Relaxed structures: Fm-3m Cu(111) on Pm-3m HoHg(111)

4 cells of Cu(111) on 1 of HoHg(111), with [01-1] along [10-1]; the film is strained by +2.5% and +2.5% in the plane and −1.7% along its normal. The learned potential PET-MAD placed the film on the substrate, for up to three pairs of terminations. DFT then relaxed up to 6 Å on each side of the interface, with the rest of the substrate held and the rest of the film rigid, and the same atoms of each slab alone.

The interface (24 Cu, 6 Hg and 6 Ho atoms), relaxed in r2SCAN+rVV10:
36
Lattice="5.176 0 0 -2.588 4.4826 0 0 0 38.4" pbc="T T F"
Ho 2.581 4.477 7.447
Hg -0.005 2.984 8.175
Ho 2.583 1.486 9.474
Hg 2.583 4.481 10.537
Ho -0.001 2.985 11.693
Hg 2.588 1.494 12.757
Ho 0 0 13.813
Hg 0.013 2.982 14.892
Ho 2.591 1.494 15.869
Hg 0.003 0.002 17.019
Ho -0.002 2.993 18.319
Hg 2.576 1.506 18.776
Cu 5.161 0.019 20.75
Cu -1.282 2.275 20.915
Cu 1.25 2.277 20.923
Cu -0.015 4.468 20.916
Cu 1.276 0.748 22.89
Cu 3.897 0.747 22.887
Cu -0.007 3.001 22.928
Cu 2.586 3.017 22.891
Cu 0.01 1.496 24.924
Cu 2.598 1.498 24.899
Cu -1.288 3.742 24.928
Cu 1.305 3.741 24.925
Cu 0.018 0 26.936
Cu 2.606 0 26.936
Cu -1.276 2.241 26.936
Cu 1.312 2.241 26.936
Cu 1.316 0.74 28.938
Cu 3.904 0.74 28.938
Cu 0.022 2.981 28.938
Cu 2.61 2.981 28.938
Cu 0.022 1.488 30.927
Cu 2.61 1.488 30.927
Cu -1.272 3.729 30.927
Cu 1.316 3.729 30.927

The slab of Pm-3m HoHg(111) alone (6 Hg and 6 Ho atoms), relaxed in r2SCAN+rVV10:
12
Lattice="5.176 0 0 -2.588 4.4826 0 0 0 25.6" pbc="T T F"
Ho 2.581 4.477 7.032
Hg -0.005 2.984 7.76
Ho 2.583 1.486 9.059
Hg 2.583 4.481 10.122
Ho -0.001 2.985 11.279
Hg 2.588 1.494 12.342
Ho 0 0 13.399
Hg -0.008 2.994 14.406
Ho 2.595 1.491 15.499
Hg 0 0.004 16.655
Ho 0.006 2.988 17.575
Hg 2.597 1.493 18.42

The strained slab of Fm-3m Cu(111) alone (24 Cu atoms), relaxed in r2SCAN+rVV10:
24
Lattice="5.176 0 0 -2.588 4.4826 0 0 0 23.04" pbc="T T F"
Cu 2.56 0.027 6.51
Cu 5.148 0.027 6.51
Cu 1.266 2.268 6.51
Cu 3.854 2.268 6.51
Cu 1.266 0.774 8.495
Cu 3.854 0.774 8.495
Cu -0.028 3.015 8.495
Cu 2.56 3.015 8.495
Cu -0.011 1.513 10.506
Cu 2.576 1.513 10.506
Cu -1.305 3.755 10.506
Cu 1.283 3.755 10.506
Cu -0.006 0.018 12.519
Cu 2.582 0.018 12.519
Cu -1.3 2.259 12.519
Cu 1.288 2.259 12.519
Cu 1.291 0.758 14.52
Cu 3.88 0.758 14.52
Cu -0.003 2.999 14.52
Cu 2.586 2.999 14.52
Cu -0.003 1.506 16.509
Cu 2.585 1.506 16.509
Cu -1.297 3.747 16.509
Cu 1.291 3.747 16.509

The interface (24 Cu, 6 Hg and 6 Ho atoms), relaxed in r2SCAN+rVV10:
36
Lattice="5.176 0 0 -2.588 4.4826 0 0 0 38.4" pbc="T T F"
Hg -0.004 2.989 7.495
Ho 2.587 1.492 8.393
Hg 2.584 4.481 9.352
Ho -0.003 2.985 10.529
Hg 2.585 1.497 11.591
Ho 0 0 12.667
Hg 0 2.988 13.724
Ho 2.605 1.489 14.878
Hg -2.569 4.477 15.691
Ho 0.018 2.989 16.956
Hg 2.595 1.507 18.099
Ho 0.005 0.013 18.742
Cu 2.594 0.024 20.605
Cu -1.285 2.271 20.599
Cu 1.296 2.271 20.571
Cu 0.005 0.033 21.174
Cu 0.022 3.004 22.673
Cu 1.375 0.8 22.863
Cu 3.835 0.804 22.872
Cu 2.608 2.938 22.858
Cu 0.028 1.521 24.826
Cu -1.254 3.743 24.825
Cu 1.312 3.744 24.825
Cu 2.612 1.512 24.892
Cu 0.03 0.015 26.861
Cu 2.618 0.015 26.861
Cu -1.264 2.256 26.861
Cu 1.324 2.256 26.861
Cu 1.328 0.754 28.863
Cu 3.916 0.754 28.863
Cu 0.034 2.996 28.863
Cu 2.622 2.996 28.863
Cu 0.034 1.502 30.852
Cu 2.622 1.502 30.852
Cu -1.26 3.744 30.852
Cu 1.328 3.744 30.852

The slab of Pm-3m HoHg(111) alone (6 Hg and 6 Ho atoms), relaxed in r2SCAN+rVV10:
12
Lattice="5.176 0 0 -2.588 4.4826 0 0 0 25.6" pbc="T T F"
Hg -0.004 2.989 7.028
Ho 2.587 1.492 7.926
Hg 2.584 4.481 8.885
Ho -0.003 2.985 10.062
Hg 2.585 1.497 11.124
Ho 0 0 12.2
Hg 0 2.988 13.257
Ho 2.604 1.485 14.293
Hg -2.559 4.467 15.315
Ho 0.023 2.977 16.421
Hg 2.588 1.498 17.624
Ho -2.574 4.478 18.337
